Relaxed structures: Fd-3m ScNi2(110) on Fm-3m CdF2(110)

2 cells of ScNi2(110) on 3 of CdF2(110), with [001] along [1-1-2]; the film is strained by −3.7% and −3.7% in the plane and +3.3% along its normal. The learned potential PET-MAD placed the film on the substrate, for up to three pairs of terminations. DFT then relaxed up to 6 Å on each side of the interface, with the rest of the substrate held and the rest of the film rigid, and the same atoms of each slab alone.

The interface (30 Cd, 60 F, 40 Ni and 20 Sc atoms), relaxed in r2SCAN+rVV10:
150
Lattice="3.8031 5.3784 0 -7.6063 5.3784 0 0 0 44.8" pbc="T T F"
F 0.003 1.417 7.047
F -3.805 3.964 7.04
F -0.002 3.964 7.04
F -3.8 6.795 7.047
F 0.003 6.795 7.047
F -3.805 9.342 7.04
Cd -1.9 2.69 7.237
Cd 1.903 2.69 7.237
Cd -1.9 8.069 7.237
Cd -3.804 5.378 8.887
Cd -0.001 5.378 8.887
Cd 3.802 5.378 8.887
F -5.707 4.059 9.023
F -1.903 4.059 9.023
F 1.9 4.059 9.023
F -5.705 6.697 9.019
F -1.901 6.697 9.019
F 1.902 6.697 9.019
F -0.001 1.342 10.868
Cd -1.903 2.689 10.903
Cd 1.901 2.689 10.903
F -3.805 4.034 10.868
F -0.002 4.034 10.868
F -3.804 6.721 10.868
F -0.001 6.721 10.868
Cd -1.903 8.067 10.903
F -3.805 9.412 10.868
Cd 0 0 12.769
F -1.902 1.345 12.769
F -5.705 4.034 12.769
F -1.902 4.034 12.769
F 1.902 4.034 12.769
Cd -3.803 5.378 12.769
Cd 0 5.378 12.769
F -5.705 6.723 12.769
F -1.902 6.723 12.769
F 0 1.345 14.67
Cd -1.902 2.689 14.67
Cd 1.902 2.689 14.67
F -3.803 4.034 14.67
F 0 4.034 14.67
F -3.803 6.723 14.67
F 0 6.723 14.67
Cd -1.902 8.068 14.67
F -3.803 9.412 14.67
Cd 0 0 16.572
F -1.902 1.345 16.572
F -5.705 4.034 16.572
F -1.902 4.034 16.572
F 1.902 4.034 16.572
Cd -3.803 5.378 16.572
Cd 0 5.378 16.572
F -5.705 6.723 16.572
F -1.902 6.723 16.572
F 0 1.345 18.474
Cd -1.902 2.689 18.474
Cd 1.902 2.689 18.474
F -3.803 4.034 18.474
F 0 4.034 18.474
F -3.803 6.723 18.474
F 0 6.723 18.474
Cd -1.902 8.068 18.474
F -3.803 9.412 18.474
F -5.64 4.039 20.325
F -1.956 6.691 20.344
F -1.747 1.356 20.424
F -1.925 4.039 20.448
F 1.852 4.097 20.354
Cd -7.573 5.357 20.37
Cd -3.826 5.379 20.394
Cd -0.014 5.414 20.391
F -5.791 6.749 20.399
F 0.054 6.85 22.124
Cd -1.925 8.036 22.141
Cd 1.934 2.816 22.154
F -3.69 9.425 22.194
Cd -1.897 2.674 22.252
F -3.954 6.756 22.272
F -3.935 4.069 22.47
F -0.038 4.139 22.463
F 0.107 1.547 22.821
F -1.93 6.38 23.738
Cd -4.314 5.432 24.243
F 2.151 3.475 24.262
F -2.104 2.892 24.448
Cd -0.152 4.558 24.651
Cd 0.753 1.277 25.009
F 2.094 5.866 25.193
F -2.866 8.865 25.224
Sc -2.041 6.886 25.616
F -0.464 8.086 25.864
Sc 2.788 4.118 26.077
Sc -2.252 2.134 26.353
Ni 0.373 3.136 26.846
Sc -5.527 4.288 26.884
Ni -1.415 4.619 26.855
Ni -3.484 5.723 26.949
Ni -5.239 7.128 26.936
Ni 0.38 0.986 27.793
Ni 0.542 5.149 27.982
Ni -3.32 7.804 28.084
Ni -3.144 3.911 28.256
Sc 2.001 3.228 29.066
Sc -1.726 6.007 29.053
Sc -0.92 3.076 29.196
Ni 2.414 5.833 29.196
Ni -3.274 9.873 29.194
Ni 0.563 7.202 29.273
Ni -1.351 8.576 29.296
Sc -4.723 5.841 29.372
Ni 0.521 1.135 30.442
Ni 0.528 5.159 30.465
Ni -3.264 7.878 30.53
Ni -3.291 3.792 30.593
Sc -1.827 1.812 31.726
Ni 0.518 3.141 31.709
Sc 2.857 4.445 31.678
Ni -1.374 4.492 31.729
Ni -3.273 5.835 31.75
Sc -0.921 7.13 31.721
Ni -5.19 7.178 31.727
Sc -5.673 4.494 31.766
Ni 0.521 1.125 32.978
Ni -3.282 3.814 32.978
Ni 0.523 5.161 32.977
Ni -3.28 7.851 32.977
Sc -0.921 3.118 34.24
Sc 1.967 3.168 34.241
Sc -4.724 5.807 34.24
Ni 2.424 5.832 34.218
Sc -1.836 5.857 34.241
Ni 0.524 7.177 34.216
Ni -1.379 8.521 34.218
Ni -3.28 9.866 34.216
Ni 0.517 1.117 35.434
Ni -3.286 3.806 35.434
Ni 0.529 5.169 35.434
Ni -3.275 7.858 35.434
Ni 0.524 3.142 36.642
Ni -1.378 4.486 36.644
Ni -3.28 5.832 36.642
Ni -5.181 7.176 36.644
Sc -1.794 1.883 36.826
Sc 2.839 4.401 36.829
Sc -5.597 4.572 36.826
Sc -0.965 7.09 36.829
Ni 0.433 0.998 37.781
Ni -3.37 3.688 37.781
Ni 0.612 5.285 37.78
Ni -3.191 7.974 37.78

The strained slab of Fd-3m ScNi2(110) alone (40 Ni and 20 Sc atoms), relaxed in r2SCAN+rVV10:
60
Lattice="3.8031 5.3784 0 -7.6063 5.3784 0 0 0 24" pbc="T T F"
Sc -1.767 1.928 6.509
Sc 2.819 4.379 6.507
Sc -5.57 4.618 6.509
Sc -0.985 7.069 6.509
Ni 0.527 3.155 6.668
Ni -1.376 4.497 6.667
Ni -3.276 5.844 6.668
Ni -5.179 7.186 6.667
Ni 0.47 1.06 7.623
Ni -3.332 3.749 7.623
Ni 0.58 5.25 7.622
Ni -3.224 7.939 7.623
Ni 2.426 5.844 8.939
Ni 0.525 7.188 8.94
Ni -1.377 8.533 8.938
Ni -3.278 9.878 8.94
Sc -0.914 3.137 9.003
Sc 1.963 3.172 9.003
Sc -4.717 5.827 9.003
Sc -1.84 5.861 9.003
Ni 0.518 1.129 10.188
Ni -3.285 3.818 10.188
Ni 0.531 5.18 10.188
Ni -3.272 7.87 10.188
Sc -1.842 1.826 11.449
Ni 0.524 3.155 11.435
Sc -5.645 4.516 11.449
Ni -1.378 4.5 11.435
Sc 2.89 4.484 11.45
Ni -3.279 5.844 11.436
Ni -5.181 7.189 11.435
Sc -0.914 7.173 11.45
Ni 0.523 1.137 12.676
Ni -3.281 3.826 12.676
Ni 0.525 5.173 12.675
Ni -3.278 7.863 12.675
Sc -0.92 3.13 13.938
Sc 1.969 3.18 13.939
Sc -4.723 5.819 13.938
Ni 2.426 5.844 13.916
Sc -1.835 5.869 13.939
Ni 0.525 7.189 13.914
Ni -1.377 8.533 13.916
Ni -3.278 9.878 13.914
Ni 0.519 1.129 15.132
Ni -3.284 3.818 15.132
Ni 0.53 5.181 15.132
Ni -3.273 7.87 15.132
Ni 0.526 3.154 16.34
Ni -1.376 4.498 16.342
Ni -3.278 5.844 16.34
Ni -5.179 7.188 16.342
Sc -1.792 1.895 16.524
Sc 2.84 4.413 16.526
Sc -5.595 4.585 16.524
Sc -0.963 7.103 16.526
Ni 0.435 1.01 17.478
Ni -3.369 3.7 17.478
Ni 0.614 5.297 17.477
Ni -3.189 7.987 17.477

The interface (30 Cd, 60 F, 40 Ni and 20 Sc atoms), relaxed in r2SCAN+rVV10:
150
Lattice="3.8031 5.3784 0 -7.6063 5.3784 0 0 0 43.2" pbc="T T F"
F 0.003 1.417 6.639
F -3.805 3.964 6.633
F -0.002 3.964 6.633
F -3.8 6.795 6.639
F 0.003 6.795 6.639
F -3.805 9.342 6.633
Cd -1.9 2.69 6.83
Cd 1.903 2.69 6.83
Cd -1.9 8.069 6.83
Cd -3.804 5.378 8.48
Cd -0.001 5.378 8.48
Cd 3.802 5.378 8.48
F -5.707 4.059 8.615
F -1.903 4.059 8.615
F 1.9 4.059 8.615
F -5.705 6.697 8.612
F -1.901 6.697 8.612
F 1.902 6.697 8.612
F -0.001 1.342 10.46
Cd -1.903 2.689 10.496
Cd 1.901 2.689 10.496
F -3.805 4.034 10.46
F -0.002 4.034 10.46
F -3.804 6.721 10.46
F -0.001 6.721 10.46
Cd -1.903 8.067 10.496
F -3.805 9.412 10.46
Cd 0 0 12.361
F -1.902 1.345 12.361
F -5.705 4.034 12.361
F -1.902 4.034 12.361
F 1.902 4.034 12.361
Cd -3.803 5.378 12.361
Cd 0 5.378 12.361
F -5.705 6.723 12.361
F -1.902 6.723 12.361
F 0 1.345 14.263
Cd -1.902 2.689 14.263
Cd 1.902 2.689 14.263
F -3.803 4.034 14.263
F 0 4.034 14.263
F -3.803 6.723 14.263
F 0 6.723 14.263
Cd -1.902 8.068 14.263
F -3.803 9.412 14.263
Cd 0 0 16.164
F -1.902 1.345 16.164
F -5.705 4.034 16.164
F -1.902 4.034 16.164
F 1.902 4.034 16.164
Cd -3.803 5.378 16.164
Cd 0 5.378 16.164
F -5.705 6.723 16.164
F -1.902 6.723 16.164
F 0 1.345 18.066
Cd -1.902 2.689 18.066
Cd 1.902 2.689 18.066
F -3.803 4.034 18.066
F 0 4.034 18.066
F -3.803 6.723 18.066
F 0 6.723 18.066
Cd -1.902 8.068 18.066
F -3.803 9.412 18.066
F -5.711 4.046 19.922
F -1.955 4.065 19.94
F 1.895 6.706 19.914
F 1.961 4.01 20.012
Cd -3.818 5.395 19.991
Cd 0.031 5.353 19.98
F -5.742 6.712 20.009
F -1.829 6.7 19.959
Cd -3.806 10.748 19.982
Cd -1.988 2.731 21.736
F -0.046 3.986 21.819
Cd -5.691 8.018 21.846
Cd -1.827 8.046 21.755
F -0.206 1.328 21.945
F -3.693 6.739 21.873
F -3.956 4.087 21.965
F 0.192 6.612 22.016
F -3.632 9.435 21.986
F -5.643 6.511 23.542
F -2.006 3.904 23.615
F 1.829 3.889 23.656
F -1.724 6.955 23.689
Cd 3.695 5.41 23.761
Cd -0.146 5.145 23.922
Cd -3.588 5.639 24.057
F -2.1 1.639 24.96
F -1.963 9.302 24.978
Ni -2.22 3.522 25.604
Ni 1.936 4.594 25.556
Ni -5.926 6.263 25.552
Ni -1.823 7.402 25.631
Sc -0.544 1.524 26.487
Sc -3.474 9.373 26.538
Sc 0.37 6.697 26.617
Ni -0.11 4.124 26.707
Sc -4.394 4.165 26.654
Ni -3.918 6.771 26.749
Ni -2.022 5.45 26.788
Ni 1.783 2.747 26.942
Ni 1.817 4.835 27.927
Ni -5.845 6.048 27.934
Ni -2.017 3.417 27.977
Ni -2.001 7.471 27.994
Sc 0.334 2.712 29.167
Sc -3.452 5.418 29.185
Ni 3.689 5.44 29.201
Sc -0.567 5.467 29.171
Ni 1.796 6.795 29.21
Ni -0.108 8.134 29.219
Sc -4.365 8.168 29.182
Ni -2.017 9.47 29.225
Ni -2.011 3.428 30.445
Ni 1.784 4.764 30.425
Ni -5.814 6.12 30.427
Ni -2.008 7.454 30.45
Sc -0.568 1.431 31.685
Ni 1.796 2.752 31.683
Sc -4.371 4.12 31.685
Ni -0.11 4.093 31.684
Ni -2.007 5.441 31.683
Ni -3.913 6.782 31.684
Sc 0.349 6.762 31.685
Sc -3.454 9.451 31.685
Ni -2.015 3.418 32.919
Ni 1.797 4.775 32.917
Ni -5.819 6.107 32.919
Ni -2.006 7.464 32.917
Sc 0.357 2.736 34.108
Sc -3.446 5.425 34.108
Sc -0.571 5.456 34.11
Sc -4.375 8.145 34.11
Ni 3.694 5.44 34.17
Ni 1.795 6.785 34.168
Ni -0.109 8.129 34.17
Ni -2.008 9.475 34.168
Ni -2.064 3.344 35.474
Ni 1.847 4.847 35.477
Ni -5.867 6.033 35.474
Ni -1.956 7.537 35.477
Ni 1.797 2.751 36.438
Ni -0.108 4.091 36.444
Ni -2.006 5.441 36.438
Ni -3.911 6.78 36.444
Sc -0.489 1.532 36.607
Sc -4.292 4.222 36.607
Sc 0.278 6.655 36.608
Sc -3.525 9.345 36.608

The strained slab of Fd-3m ScNi2(110) alone (40 Ni and 20 Sc atoms), relaxed in r2SCAN+rVV10:
60
Lattice="3.8031 5.3784 0 -7.6063 5.3784 0 0 0 24" pbc="T T F"
Ni -2.116 3.256 6.498
Ni 1.911 4.916 6.497
Ni -5.917 5.944 6.497
Ni -1.891 7.605 6.498
Sc -0.517 1.481 7.483
Sc -4.32 4.17 7.487
Sc 0.314 6.69 7.486
Sc -3.49 9.379 7.483
Ni 1.8 2.741 7.616
Ni -0.102 4.085 7.617
Ni -2.003 5.431 7.617
Ni -3.904 6.775 7.617
Ni -1.993 3.427 8.842
Ni 1.79 4.745 8.841
Ni -5.797 6.116 8.841
Ni -2.013 7.434 8.841
Sc 0.352 2.71 10.066
Sc -3.451 5.4 10.067
Ni 3.701 5.43 10.055
Sc -0.555 5.461 10.066
Ni 1.8 6.775 10.055
Ni -0.102 8.12 10.056
Sc -4.358 8.151 10.065
Ni -2.003 9.465 10.055
Ni -2.01 3.404 11.308
Ni 1.806 4.768 11.307
Ni -5.814 6.093 11.308
Ni -1.997 7.457 11.308
Sc -0.56 1.42 12.554
Ni 1.804 2.742 12.553
Sc -4.363 4.109 12.554
Ni -0.101 4.082 12.553
Ni -1.999 5.431 12.553
Ni -3.905 6.772 12.553
Sc 0.357 6.751 12.554
Sc -3.446 9.441 12.554
Ni -2.007 3.407 13.789
Ni 1.805 4.764 13.786
Ni -5.81 6.097 13.789
Ni -1.998 7.454 13.786
Sc 0.365 2.725 14.978
Sc -3.438 5.415 14.978
Sc -0.563 5.445 14.979
Ni 3.702 5.429 15.04
Ni 1.803 6.775 15.037
Sc -4.367 8.135 14.979
Ni -0.101 8.118 15.04
Ni -2 9.464 15.037
Ni -2.056 3.334 16.344
Ni 1.855 4.837 16.347
Ni -5.859 6.023 16.344
Ni -1.948 7.526 16.347
Ni 1.805 2.741 17.308
Ni -0.1 4.081 17.313
Ni -1.998 5.43 17.308
Ni -3.903 6.77 17.313
Sc -0.481 1.522 17.477
Sc -4.284 4.211 17.477
Sc 0.287 6.645 17.477
Sc -3.516 9.334 17.477
